Relaxed surfaces of AlMnFe4 (Pmma)

Miller indices refer to the conventional cell with roughly a = 4.1 Å, b = 4.1 Å, c = 8.8 Å. A slab's termination, or an adsorbate's site, needn't be the most stable one. Unless it was free, the lattice is the bulk crystal's, which may come from another functional.

A (001) slab (4 Al, 16 Fe and 4 Mn atoms), relaxed in r2SCAN:
24
Lattice="4.1305 0 0 0 4.1489 0 0 0 29.9965" pbc="T T F"
Mn 2.065 3.112 7.081
Al 0 1.037 7.249
Fe 0 3.112 8.643
Fe 2.065 1.037 8.65
Fe 2.065 3.112 9.945
Fe 0 1.037 9.986
Fe 2.065 1.037 11.396
Fe 0 3.112 11.387
Fe 0 1.037 12.715
Fe 2.065 3.112 12.696
Al 0 3.112 14.114
Mn 2.065 1.037 14.231
Mn 2.065 3.112 15.766
Al 0 1.037 15.883
Fe 2.065 1.037 17.301
Fe 0 3.112 17.282
Fe 0 1.037 18.61
Fe 2.065 3.112 18.601
Fe 0 3.112 20.011
Fe 2.065 1.037 20.051
Fe 2.065 3.112 21.346
Fe 0 1.037 21.353
Al 0 3.112 22.748
Mn 2.065 1.037 22.915
